Relaxed structures from a DFT study of Ba on Mo's site in free-standing monolayer 2H-MoS2

They can include metastable forms and reference structures, such as a clean host or a free molecule. Learned potentials proposed many of the starting structures, and made any amorphous part.

A slab (BaMo35S72, charge -1, net moment 1 μB), relaxed in HSE06:
108
Lattice="18.902 0 0 -9.451 16.3696 0 0 0 19" pbc="T T F"
S -0.014 2.602 7.646
S 7.192 15.08 7.647
S -7.166 15.049 7.655
S 3.176 1.825 7.987
S 15.698 1.85 7.976
S 9.458 12.705 7.987
S 6.356 1.814 8.136
S 12.54 1.818 8.137
S 4.75 4.593 8.131
S 14.147 4.601 8.137
S -1.643 4.819 8.068
S 1.633 4.814 8.062
S 7.848 9.959 8.131
S 11.058 9.958 8.136
S -6.084 12.532 8.07
S 6.099 12.548 8.063
S -4.444 15.372 8.07
S 4.457 15.383 8.068
S 9.451 1.808 8.195
S 7.886 4.552 8.178
S 11.014 4.554 8.18
S 6.292 7.28 8.189
S 9.452 7.264 8.178
S 12.61 7.281 8.195
S -3.156 7.351 8.198
S 0 7.394 8.187
S 3.155 7.351 8.192
S -4.657 9.956 8.2
S -1.55 10.014 8.238
S 1.554 10.016 8.235
S 4.662 9.961 8.192
S -3.039 12.667 8.192
S 0.004 12.705 8.238
S 3.047 12.673 8.187
S -1.5 15.424 8.2
S 1.507 15.427 8.198
Ba -9.426 16.356 8.433
Mo -1.601 2.918 9.445
Mo 6.124 16.297 9.446
Mo 1.582 2.927 9.458
Mo -7.696 13.52 9.459
Mo 7.707 13.536 9.459
Mo -6.106 16.273 9.459
Mo 4.723 2.726 9.612
Mo 14.17 2.732 9.615
Mo 9.451 10.915 9.612
Mo 7.878 2.733 9.721
Mo 11.02 2.735 9.724
Mo -3.183 5.524 9.703
Mo 3.18 5.521 9.695
Mo 6.305 5.455 9.717
Mo 9.449 5.457 9.732
Mo 12.592 5.458 9.723
Mo 0 5.558 9.665
Mo 7.879 8.181 9.717
Mo 11.023 8.18 9.721
Mo -6.252 10.848 9.704
Mo 6.259 10.855 9.695
Mo -4.627 13.584 9.672
Mo 4.638 13.591 9.665
Mo -3.07 16.36 9.704
Mo 3.076 16.364 9.702
Mo -4.722 8.184 9.765
Mo -1.575 8.211 9.779
Mo 1.577 8.212 9.775
Mo 4.723 8.186 9.757
Mo -3.121 10.893 9.781
Mo 0.004 10.911 9.807
Mo 3.128 10.897 9.775
Mo -1.544 13.625 9.781
Mo 1.553 13.627 9.779
Mo 0.003 16.366 9.765
S 0.002 1.88 10.801
S -7.797 15.415 10.825
S 7.825 15.427 10.801
S 3.054 1.759 10.999
S 15.841 1.768 10.999
S 9.455 12.844 10.999
S 6.254 1.834 11.225
S 12.643 1.834 11.228
S 4.713 4.5 11.221
S 14.184 4.504 11.228
S -1.578 4.551 11.162
S 1.578 4.561 11.167
S 7.91 10.037 11.221
S 10.99 10.036 11.225
S -6.282 12.717 11.174
S 6.29 12.722 11.167
S -4.703 15.451 11.174
S 4.721 15.461 11.162
S 9.449 1.841 11.289
S 7.869 4.546 11.275
S 11.026 4.547 11.278
S -3.159 7.271 11.314
S 0.002 7.275 11.306
S 3.163 7.271 11.306
S 6.318 7.265 11.282
S 9.448 7.281 11.275
S 12.581 7.266 11.289
S -4.729 9.991 11.315
S 4.735 9.995 11.306
S -3.14 12.726 11.311
S 3.152 12.73 11.306
S -1.566 15.469 11.315
S 1.575 15.47 11.314
S -1.572 9.998 11.354
S 1.582 10 11.35
S 0.006 12.732 11.354

A slab (BaMo35S72, charge -2), relaxed in r2SCAN+rVV10:
108
Lattice="19.0338 0 0 -9.5169 16.4837 0 0 0 19" pbc="T T F"
S 0.001 2.577 7.674
S -7.282 15.194 7.672
S 7.287 15.196 7.673
S 3.207 1.85 7.97
S 15.83 1.851 7.97
S -1.649 4.849 8.04
S 1.651 4.848 8.04
S -6.141 12.63 8.039
S 6.144 12.63 8.039
S 9.519 12.782 7.969
S -4.492 15.488 8.039
S 4.494 15.488 8.039
S 6.398 1.827 8.104
S 12.638 1.828 8.104
S 4.782 4.626 8.104
S 7.941 4.584 8.146
S 11.095 4.584 8.146
S 14.253 4.626 8.104
S 9.518 7.315 8.146
S 7.902 10.029 8.104
S 11.134 10.03 8.104
S 3.07 12.76 8.15
S 9.518 1.822 8.158
S 6.337 7.33 8.158
S 12.699 7.331 8.158
S -3.176 7.406 8.157
S 0.001 7.446 8.15
S 3.178 7.406 8.157
S -4.69 10.029 8.157
S 4.692 10.029 8.156
S -1.561 10.087 8.195
S 1.563 10.087 8.195
S -3.067 12.761 8.15
S 0.001 12.793 8.195
S -1.514 15.532 8.157
S 1.516 15.532 8.157
Ba 0.003 0 8.595
Mo 7.766 13.618 9.449
Mo 6.16 16.399 9.45
Mo 1.607 2.95 9.451
Mo -1.604 2.951 9.451
Mo -7.764 13.617 9.45
Mo -6.157 16.399 9.45
Mo 4.757 2.746 9.593
Mo 14.278 2.746 9.593
Mo 0.001 5.605 9.644
Mo 9.518 10.991 9.593
Mo -4.662 13.681 9.644
Mo 4.664 13.681 9.643
Mo 7.935 2.751 9.695
Mo 11.101 2.751 9.695
Mo 6.35 5.495 9.695
Mo 9.518 5.494 9.706
Mo 12.686 5.495 9.695
Mo -3.2 5.573 9.674
Mo 3.202 5.573 9.674
Mo -4.752 8.245 9.732
Mo 4.754 8.245 9.732
Mo 7.934 8.237 9.695
Mo 11.102 8.237 9.695
Mo -1.585 8.275 9.746
Mo 1.588 8.275 9.746
Mo -6.29 10.925 9.674
Mo 6.292 10.925 9.673
Mo -3.143 10.972 9.746
Mo 3.145 10.972 9.746
Mo -1.556 13.72 9.746
Mo 1.559 13.72 9.746
Mo -3.089 16.469 9.674
Mo 0.001 16.477 9.732
Mo 3.091 16.47 9.673
Mo 0.001 10.989 9.773
S 0.001 1.96 10.84
S -7.818 15.503 10.84
S 7.82 15.504 10.839
S 3.087 1.781 11.001
S 15.95 1.781 11
S 9.518 12.921 11
S 6.305 1.841 11.208
S 12.731 1.841 11.207
S 4.747 4.538 11.208
S 14.288 4.538 11.208
S -1.594 4.613 11.158
S 1.596 4.612 11.158
S 7.961 10.104 11.207
S 11.075 10.104 11.208
S -6.318 12.796 11.158
S 6.321 12.796 11.157
S -4.724 15.558 11.158
S 4.725 15.558 11.157
S 9.518 1.849 11.267
S 7.928 4.576 11.257
S 11.108 4.576 11.257
S -3.18 7.332 11.291
S 0.001 7.337 11.286
S 3.182 7.332 11.291
S 6.361 7.317 11.267
S 9.518 7.331 11.257
S 12.675 7.317 11.267
S -4.756 10.063 11.291
S -1.585 10.074 11.328
S 1.587 10.074 11.328
S 4.759 10.063 11.291
S -3.161 12.815 11.286
S 0.001 12.82 11.328
S 3.164 12.815 11.286
S -1.576 15.572 11.291
S 1.578 15.572 11.291

A slab (BaMo35S72, charge -2, net moment 2 μB), relaxed in r2SCAN+rVV10:
108
Lattice="19.0338 0 0 -9.5169 16.4837 0 0 0 19" pbc="T T F"
S -0.028 2.63 7.638
S -7.258 15.145 7.64
S 7.32 15.213 7.656
S 3.148 1.817 7.999
S 15.822 1.859 7.983
S 9.522 12.766 7.982
S 6.381 1.821 8.118
S 12.637 1.83 8.121
S 4.768 4.615 8.119
S 14.254 4.632 8.135
S -1.655 4.859 8.069
S 1.632 4.851 8.058
S 7.903 10.026 8.122
S 11.139 10.026 8.135
S -6.139 12.622 8.069
S 6.168 12.653 8.052
S -4.502 15.471 8.058
S 4.526 15.497 8.051
S 9.514 1.82 8.173
S 7.935 4.581 8.161
S 11.095 4.586 8.168
S 6.333 7.328 8.174
S 9.519 7.314 8.169
S 12.701 7.332 8.192
S -3.177 7.407 8.196
S 3.174 7.405 8.18
S -0.004 7.452 8.182
S -4.691 10.028 8.196
S 4.7 10.037 8.175
S -1.562 10.087 8.229
S 1.566 10.09 8.22
S -3.066 12.754 8.181
S 0.005 12.794 8.219
S 3.081 12.767 8.167
S -1.517 15.529 8.179
S 1.526 15.534 8.174
Ba 0.059 0.037 8.548
Mo -1.624 2.951 9.458
Mo 1.576 2.97 9.48
Mo -7.777 13.601 9.458
Mo 7.796 13.634 9.461
Mo -6.159 16.363 9.481
Mo 6.19 16.413 9.462
Mo 4.74 2.736 9.608
Mo 14.273 2.747 9.615
Mo 9.516 10.984 9.616
Mo 7.925 2.746 9.708
Mo 11.097 2.749 9.713
Mo 6.341 5.489 9.709
Mo 9.512 5.491 9.725
Mo 12.682 5.495 9.725
Mo -3.201 5.572 9.711
Mo -0.003 5.61 9.674
Mo 3.196 5.565 9.694
Mo 4.756 8.247 9.749
Mo 7.93 8.233 9.713
Mo 11.1 8.234 9.725
Mo -6.291 10.925 9.711
Mo 6.302 10.937 9.689
Mo -4.662 13.676 9.673
Mo 4.682 13.692 9.656
Mo -3.1 16.468 9.693
Mo 0.003 16.478 9.748
Mo 3.107 16.472 9.688
Mo -4.753 8.245 9.772
Mo -1.586 8.277 9.782
Mo 1.589 8.278 9.772
Mo -3.141 10.972 9.782
Mo 0.006 10.992 9.8
Mo 3.153 10.979 9.764
Mo -1.554 13.72 9.771
Mo 1.568 13.724 9.764
S 7.888 15.543 10.831
S 0.003 1.927 10.865
S -7.849 15.524 10.864
S 3.063 1.769 11.013
S 15.947 1.786 11.02
S 9.52 12.914 11.021
S 6.29 1.84 11.221
S 12.727 1.838 11.226
S 4.74 4.527 11.221
S 14.283 4.534 11.237
S -1.589 4.596 11.184
S 1.587 4.617 11.19
S 7.956 10.101 11.226
S 11.069 10.1 11.238
S -6.333 12.81 11.183
S 6.344 12.817 11.167
S -4.726 15.549 11.189
S 4.754 15.567 11.167
S 9.511 1.847 11.281
S 7.918 4.57 11.271
S 11.1 4.571 11.279
S -3.178 7.331 11.33
S 0.005 7.343 11.318
S 3.186 7.331 11.309
S 6.356 7.311 11.282
S 9.51 7.325 11.279
S 12.669 7.314 11.3
S -4.757 10.066 11.33
S 4.768 10.071 11.306
S -3.156 12.816 11.317
S 3.18 12.825 11.3
S -1.576 15.577 11.308
S 1.589 15.577 11.305
S -1.578 10.078 11.362
S 1.597 10.08 11.351
S 0.011 12.827 11.351

A slab (BaMo35S72, charge -2), relaxed in HSE06:
108
Lattice="18.902 0 0 -9.451 16.3696 0 0 0 19" pbc="T T F"
S 0.002 2.563 7.684
S -7.229 15.088 7.684
S 7.233 15.088 7.685
S 3.195 1.843 7.975
S 15.711 1.843 7.976
S -1.638 4.818 8.044
S 1.642 4.817 8.044
S -6.097 12.54 8.044
S 6.101 12.54 8.044
S 9.453 12.682 7.975
S -4.457 15.381 8.044
S 4.461 15.381 8.044
S 6.359 1.815 8.111
S 12.547 1.815 8.111
S 4.753 4.597 8.111
S 14.153 4.597 8.111
S 7.847 9.957 8.111
S 11.059 9.957 8.111
S 9.453 1.809 8.165
S 7.888 4.553 8.154
S 11.018 4.553 8.154
S 6.294 7.28 8.165
S 9.453 7.264 8.154
S 12.612 7.28 8.165
S -3.153 7.356 8.162
S 0.002 7.394 8.154
S 3.157 7.356 8.162
S -4.656 9.959 8.162
S -1.55 10.017 8.2
S 1.554 10.017 8.2
S 4.66 9.959 8.162
S -3.045 12.672 8.154
S 0.002 12.705 8.2
S 3.049 12.672 8.154
S -1.501 15.424 8.162
S 1.505 15.424 8.162
Ba 0.002 0 8.608
Mo -1.595 2.931 9.447
Mo 1.6 2.931 9.446
Mo -7.709 13.52 9.446
Mo 7.714 13.52 9.446
Mo -6.112 16.287 9.446
Mo 6.116 16.287 9.447
Mo 4.729 2.729 9.592
Mo 14.177 2.729 9.592
Mo 0.002 5.566 9.64
Mo 9.453 10.911 9.592
Mo -4.629 13.587 9.64
Mo 4.633 13.587 9.64
Mo 7.882 2.733 9.695
Mo 11.024 2.733 9.695
Mo -3.178 5.536 9.671
Mo 3.181 5.536 9.671
Mo 6.309 5.457 9.695
Mo 9.453 5.456 9.706
Mo 12.597 5.457 9.695
Mo -4.718 8.188 9.73
Mo -1.573 8.217 9.743
Mo 1.577 8.217 9.742
Mo 4.721 8.188 9.73
Mo 7.88 8.179 9.694
Mo 11.026 8.179 9.695
Mo -6.245 10.848 9.671
Mo 6.248 10.848 9.671
Mo -3.12 10.896 9.743
Mo 3.124 10.896 9.742
Mo -1.545 13.625 9.743
Mo 1.549 13.625 9.743
Mo -3.065 16.355 9.671
Mo 0.002 16.363 9.73
Mo 3.069 16.355 9.671
Mo 0.002 10.913 9.769
S 0.002 1.958 10.832
S -7.753 15.39 10.832
S 7.757 15.39 10.832
S 3.067 1.769 10.988
S 15.839 1.769 10.988
S 9.453 12.83 10.988
S -1.583 4.581 11.145
S 1.587 4.581 11.145
S -6.274 12.706 11.145
S 6.279 12.706 11.145
S -4.689 15.452 11.145
S 4.693 15.452 11.145
S 6.263 1.828 11.198
S 12.643 1.828 11.198
S 4.716 4.508 11.198
S 7.874 4.545 11.249
S 11.032 4.545 11.249
S 14.19 4.508 11.198
S 9.453 7.28 11.249
S 7.906 10.033 11.198
S 11 10.033 11.198
S 9.453 1.836 11.257
S -3.156 7.281 11.28
S 0.002 7.284 11.274
S 3.16 7.281 11.28
S 6.317 7.267 11.257
S 12.589 7.267 11.257
S -4.722 9.994 11.28
S -1.573 10.004 11.316
S 1.577 10.004 11.316
S 4.726 9.994 11.28
S -3.14 12.727 11.274
S 0.002 12.731 11.316
S 3.144 12.727 11.274
S -1.564 15.464 11.28
S 1.568 15.464 11.28

A slab (BaMo35S72, charge -2, net moment 2 μB), relaxed in HSE06:
108
Lattice="18.902 0 0 -9.451 16.3696 0 0 0 19" pbc="T T F"
S -0.026 2.622 7.641
S -7.198 15.038 7.643
S 7.259 15.104 7.667
S 3.136 1.81 8.004
S 15.702 1.846 7.991
S 9.451 12.668 7.988
S 6.341 1.809 8.128
S 12.545 1.818 8.133
S 4.737 4.588 8.128
S 14.153 4.604 8.147
S -1.644 4.83 8.077
S 1.62 4.825 8.065
S 7.846 9.954 8.133
S 11.064 9.954 8.148
S -6.094 12.532 8.077
S 6.117 12.56 8.059
S -4.465 15.361 8.065
S 4.484 15.387 8.06
S 9.448 1.808 8.186
S 7.882 4.551 8.174
S 11.017 4.555 8.182
S 6.289 7.278 8.186
S 9.453 7.263 8.182
S 12.613 7.282 8.206
S -3.157 7.358 8.21
S -0.005 7.404 8.193
S 3.151 7.356 8.191
S -4.658 9.958 8.209
S -1.553 10.018 8.243
S 1.553 10.021 8.232
S 4.664 9.967 8.186
S -3.044 12.664 8.193
S 0.003 12.705 8.232
S 3.055 12.678 8.178
S -1.506 15.421 8.191
S 1.512 15.426 8.186
Ba 0.06 0.037 8.541
Mo -1.612 2.934 9.455
Mo 1.567 2.954 9.474
Mo -7.723 13.505 9.454
Mo 7.736 13.537 9.457
Mo -6.113 16.249 9.475
Mo 6.141 16.294 9.46
Mo 4.71 2.72 9.608
Mo 14.171 2.729 9.618
Mo 9.448 10.905 9.618
Mo 7.87 2.728 9.712
Mo 11.018 2.732 9.718
Mo -3.18 5.534 9.715
Mo 3.173 5.528 9.695
Mo 6.298 5.452 9.712
Mo 9.446 5.453 9.731
Mo 12.593 5.457 9.73
Mo -0.003 5.572 9.675
Mo 7.874 8.176 9.718
Mo 11.022 8.177 9.73
Mo -6.249 10.85 9.715
Mo 6.256 10.86 9.691
Mo -4.629 13.582 9.675
Mo 4.646 13.596 9.657
Mo -3.078 16.354 9.695
Mo 3.082 16.359 9.691
Mo -4.72 8.188 9.777
Mo -1.575 8.221 9.787
Mo 1.577 8.222 9.776
Mo 4.721 8.19 9.753
Mo -3.121 10.896 9.787
Mo 0.005 10.917 9.806
Mo 3.13 10.903 9.768
Mo -1.544 13.625 9.776
Mo 1.555 13.629 9.768
Mo 0.002 16.364 9.752
S 7.826 15.433 10.816
S 0.008 1.911 10.853
S -7.796 15.422 10.851
S 3.04 1.756 10.997
S 15.838 1.77 11.008
S 9.451 12.828 11.009
S 6.245 1.828 11.214
S 12.639 1.826 11.221
S 4.706 4.495 11.214
S 14.184 4.502 11.233
S -1.577 4.56 11.177
S 1.576 4.583 11.18
S 7.899 10.032 11.221
S 10.991 10.032 11.233
S -6.294 12.725 11.176
S 6.299 12.727 11.159
S -4.696 15.444 11.181
S 4.718 15.46 11.16
S 9.444 1.836 11.278
S 7.862 4.539 11.268
S 11.022 4.54 11.277
S -3.157 7.279 11.326
S 0.004 7.29 11.314
S 3.163 7.279 11.304
S 6.311 7.261 11.278
S 9.443 7.275 11.277
S 12.58 7.263 11.297
S -4.727 9.997 11.326
S 1.586 10.01 11.348
S 4.734 10.001 11.301
S -3.138 12.73 11.313
S 0.01 12.739 11.348
S 3.158 12.737 11.295
S -1.567 15.47 11.304
S 1.577 15.47 11.3
S -1.568 10.009 11.359

A slab (BaMo35S72, charge -2), relaxed in HSE06:
108
Lattice="18.902 0 0 -9.451 16.3696 0 0 0 19" pbc="T T F"
S 0 2.61 7.652
S -7.229 15.078 7.674
S 7.233 15.08 7.676
S 3.18 1.828 7.995
S 15.721 1.829 7.994
S 9.451 12.662 7.987
S 6.353 1.815 8.13
S 12.55 1.815 8.131
S 4.747 4.596 8.134
S 14.156 4.596 8.135
S -1.636 4.83 8.066
S 1.636 4.83 8.066
S 7.841 9.952 8.137
S 11.061 9.952 8.137
S -6.104 12.544 8.066
S 6.105 12.545 8.066
S -4.466 15.376 8.065
S 4.468 15.377 8.066
S 9.451 1.809 8.186
S 7.885 4.553 8.177
S 11.018 4.553 8.177
S 6.29 7.28 8.192
S 9.451 7.263 8.18
S 12.613 7.279 8.193
S -3.154 7.359 8.193
S 0 7.404 8.185
S 3.155 7.359 8.193
S -4.659 9.962 8.192
S -1.552 10.02 8.231
S 1.553 10.02 8.231
S 4.66 9.962 8.192
S -3.048 12.672 8.182
S 0.001 12.706 8.229
S 3.05 12.672 8.183
S -1.506 15.424 8.187
S 1.507 15.424 8.187
Ba 0.003 0.029 8.563
Mo -1.593 2.942 9.459
Mo 1.592 2.943 9.459
Mo -7.731 13.514 9.456
Mo 7.732 13.515 9.456
Mo -6.124 16.271 9.468
Mo 6.126 16.273 9.468
Mo 4.723 2.726 9.612
Mo 14.179 2.726 9.612
Mo 9.451 10.904 9.615
Mo 7.878 2.731 9.715
Mo 11.024 2.731 9.716
Mo -3.179 5.535 9.699
Mo 3.18 5.535 9.698
Mo 6.304 5.455 9.719
Mo 9.451 5.454 9.73
Mo 12.598 5.455 9.719
Mo 0 5.573 9.667
Mo 7.877 8.175 9.721
Mo 11.025 8.175 9.721
Mo -6.248 10.852 9.698
Mo 6.249 10.853 9.698
Mo -4.635 13.588 9.664
Mo 4.637 13.589 9.664
Mo -3.074 16.357 9.693
Mo 3.075 16.357 9.693
Mo -4.72 8.19 9.76
Mo -1.575 8.221 9.775
Mo 1.576 8.221 9.775
Mo 4.721 8.19 9.76
Mo -3.124 10.899 9.773
Mo 0.001 10.916 9.801
Mo 3.125 10.899 9.773
Mo -1.548 13.627 9.769
Mo 1.549 13.627 9.77
Mo 0.001 16.364 9.752
S 0.001 1.936 10.845
S -7.79 15.416 10.836
S 7.793 15.416 10.834
S 3.055 1.764 11.001
S 15.848 1.764 11.002
S 9.451 12.822 11.009
S 6.256 1.829 11.218
S 12.646 1.829 11.219
S 4.712 4.501 11.221
S 14.191 4.501 11.222
S -1.579 4.576 11.17
S 1.58 4.577 11.17
S 7.904 10.031 11.223
S 10.999 10.031 11.223
S -6.292 12.72 11.165
S 6.293 12.72 11.165
S -4.7 15.451 11.168
S 4.702 15.452 11.168
S 9.451 1.836 11.279
S 7.871 4.541 11.272
S 11.031 4.541 11.272
S -3.159 7.281 11.31
S 0 7.289 11.306
S 3.16 7.281 11.309
S 6.315 7.263 11.284
S 9.451 7.277 11.275
S 12.587 7.263 11.284
S -4.728 9.998 11.31
S -1.576 10.008 11.348
S 1.577 10.008 11.348
S 4.729 9.998 11.309
S -3.146 12.731 11.301
S 0.001 12.737 11.345
S 3.148 12.732 11.301
S -1.569 15.469 11.302
S 1.57 15.469 11.303

A slab (BaMo35S72), relaxed in r2SCAN+rVV10:
108
Lattice="19.0338 0 0 -9.5169 16.4837 0 0 0 19" pbc="T T F"
S 6.336 1.823 6.925
S 9.517 1.83 6.901
S 12.707 1.828 6.898
S 15.931 1.786 6.928
S 1.602 4.593 6.919
S 4.764 4.555 6.914
S 7.936 4.571 6.901
S 11.109 4.572 6.897
S 14.284 4.56 6.897
S -1.591 4.653 6.889
S -3.183 7.348 6.889
S 3.178 7.33 6.884
S 6.355 7.318 6.895
S 9.524 7.322 6.902
S 12.687 7.323 6.902
S 0.001 7.351 6.882
S -4.768 10.084 6.909
S -1.599 10.086 6.889
S 1.577 10.076 6.88
S 4.756 10.063 6.886
S 7.952 10.078 6.918
S 11.102 10.082 6.927
S -3.192 12.829 6.919
S -0.019 12.821 6.89
S 3.15 12.804 6.885
S 6.34 12.798 6.927
S 4.693 15.53 6.896
S -1.603 15.566 6.908
S 1.561 15.562 6.89
S 3.143 1.799 6.979
S -0.011 1.925 6.989
S -6.366 12.836 6.982
S 9.525 12.859 6.986
S 7.851 15.531 7.01
S -4.785 15.573 6.981
S -8.064 15.64 7.265
Mo -1.522 2.85 8.444
Mo -3.185 5.525 8.449
Mo 4.759 8.238 8.443
Mo -1.588 8.259 8.444
Mo 1.587 8.254 8.44
Mo -0.006 10.99 8.443
Mo 3.16 10.978 8.442
Mo 1.568 13.726 8.446
Mo 6.364 0.001 8.49
Mo 4.765 2.738 8.497
Mo 7.936 2.746 8.464
Mo 11.114 2.742 8.453
Mo 14.302 2.729 8.455
Mo 1.62 2.801 8.516
Mo 0.001 5.545 8.455
Mo 3.189 5.52 8.456
Mo 6.353 5.491 8.456
Mo 9.524 5.488 8.454
Mo 12.697 5.484 8.452
Mo -4.76 8.246 8.455
Mo 7.936 8.232 8.458
Mo 11.104 8.233 8.466
Mo -3.172 10.99 8.463
Mo 6.327 10.957 8.46
Mo 9.526 10.983 8.501
Mo 12.696 10.967 8.492
Mo -4.742 13.724 8.518
Mo -1.59 13.732 8.463
Mo 4.713 13.705 8.46
Mo 7.899 13.675 8.529
Mo 6.286 16.372 8.453
Mo -0.008 16.479 8.455
Mo 3.137 16.476 8.452
Mo -7.911 13.732 8.591
Mo -6.334 16.464 8.589
S 6.369 1.837 10.041
S 9.529 1.829 10.011
S 12.704 1.827 10.007
S 15.935 1.789 9.975
S 4.771 4.595 10.021
S 7.94 4.58 10.014
S 11.111 4.571 10.008
S 14.285 4.564 10.006
S -1.599 4.665 10.012
S 1.607 4.663 10.021
S -3.174 7.346 10.007
S 3.175 7.347 10.005
S 6.344 7.322 10.006
S 9.518 7.312 10.015
S 12.696 7.312 10.011
S 0.002 7.363 10.006
S 7.92 10.049 10.025
S 11.109 10.044 10.043
S -4.742 10.056 10.028
S -1.581 10.076 10.008
S 1.579 10.074 9.999
S 4.738 10.054 10.007
S -3.145 12.802 10.041
S -0.003 12.811 10.008
S 3.136 12.795 10.01
S 6.277 12.752 10.028
S 4.672 15.532 10.017
S -1.567 15.559 10.028
S 1.564 15.555 10.008
S 3.178 1.868 10.085
S 0 2.075 10.097
S -6.297 12.759 10.081
S 9.489 12.791 10.092
S 7.706 15.434 10.12
S -4.684 15.555 10.08
S -7.714 15.44 10.285
Ba 18.952 0.051 12.12

A slab (BaMo35S72), relaxed in HSE06:
108
Lattice="18.902 0 0 -9.451 16.3696 0 0 0 19" pbc="T T F"
S 6.294 1.811 6.933
S 9.453 1.819 6.909
S 12.621 1.816 6.905
S 15.826 1.774 6.941
S 4.732 4.524 6.923
S 7.882 4.54 6.907
S 11.034 4.542 6.903
S 14.188 4.53 6.905
S -1.578 4.628 6.899
S 1.593 4.563 6.931
S -3.159 7.3 6.897
S 0.003 7.303 6.891
S 3.158 7.281 6.892
S 6.313 7.269 6.902
S 9.46 7.273 6.908
S 12.602 7.274 6.909
S -4.734 10.017 6.917
S -1.586 10.019 6.898
S 1.569 10.009 6.888
S 4.726 9.996 6.894
S 7.899 10.009 6.926
S 11.029 10.013 6.936
S -3.17 12.743 6.929
S -0.018 12.735 6.898
S 3.131 12.717 6.894
S 6.302 12.713 6.939
S 4.66 15.422 6.904
S -1.59 15.46 6.917
S 1.552 15.455 6.898
S 3.12 1.788 6.993
S -0.012 1.927 7.002
S -6.323 12.75 6.996
S 9.462 12.772 6.999
S 7.795 15.427 7.028
S -4.751 15.468 6.993
S -8.014 15.54 7.306
Mo -1.51 2.841 8.449
Mo -1.575 8.204 8.444
Mo 1.578 8.2 8.44
Mo 4.729 8.183 8.442
Mo -0.004 10.916 8.443
Mo 3.14 10.903 8.442
Mo 1.559 13.632 8.446
Mo 6.322 0.003 8.492
Mo 4.736 2.72 8.498
Mo 7.884 2.729 8.463
Mo 11.039 2.724 8.451
Mo 14.203 2.712 8.454
Mo 1.614 2.789 8.525
Mo 12.611 5.447 8.451
Mo -3.162 5.49 8.45
Mo 0.003 5.512 8.457
Mo 3.168 5.485 8.457
Mo 6.311 5.454 8.455
Mo 9.46 5.451 8.452
Mo -4.726 8.192 8.455
Mo 7.882 8.176 8.456
Mo 11.029 8.176 8.465
Mo -3.149 10.916 8.464
Mo 6.285 10.884 8.461
Mo 9.463 10.906 8.502
Mo 12.61 10.892 8.494
Mo -4.707 13.63 8.522
Mo -1.577 13.638 8.464
Mo 4.681 13.612 8.462
Mo 7.849 13.576 8.538
Mo 6.238 16.256 8.457
Mo -0.006 16.366 8.455
Mo 3.117 16.363 8.452
Mo -7.856 13.633 8.602
Mo -6.285 16.349 8.597
S 6.33 1.827 10.034
S 9.466 1.818 10.001
S 12.617 1.817 9.998
S 15.826 1.779 9.965
S 11.036 4.541 9.998
S 14.187 4.534 9.997
S -1.586 4.642 10.007
S 1.599 4.64 10.017
S 4.741 4.566 10.013
S 7.888 4.55 10.004
S -3.151 7.299 9.999
S 0.004 7.318 10
S 3.156 7.299 9.996
S 6.303 7.273 9.997
S 9.454 7.262 10.005
S 12.609 7.262 10.002
S -4.707 9.987 10.021
S -1.568 10.008 10
S 1.57 10.006 9.991
S 4.707 9.985 9.998
S 7.867 9.978 10.016
S 11.035 9.972 10.036
S -3.12 12.714 10.035
S -0.001 12.723 10.001
S 3.115 12.706 10.002
S 6.233 12.664 10.024
S 1.554 15.449 10
S 4.637 15.423 10.013
S -1.552 15.453 10.02
S 3.162 1.862 10.081
S 0 2.081 10.104
S -6.249 12.668 10.078
S 9.422 12.693 10.09
S 7.647 15.327 10.121
S -4.645 15.447 10.077
S -7.645 15.327 10.296
Ba 18.827 0.049 12.112
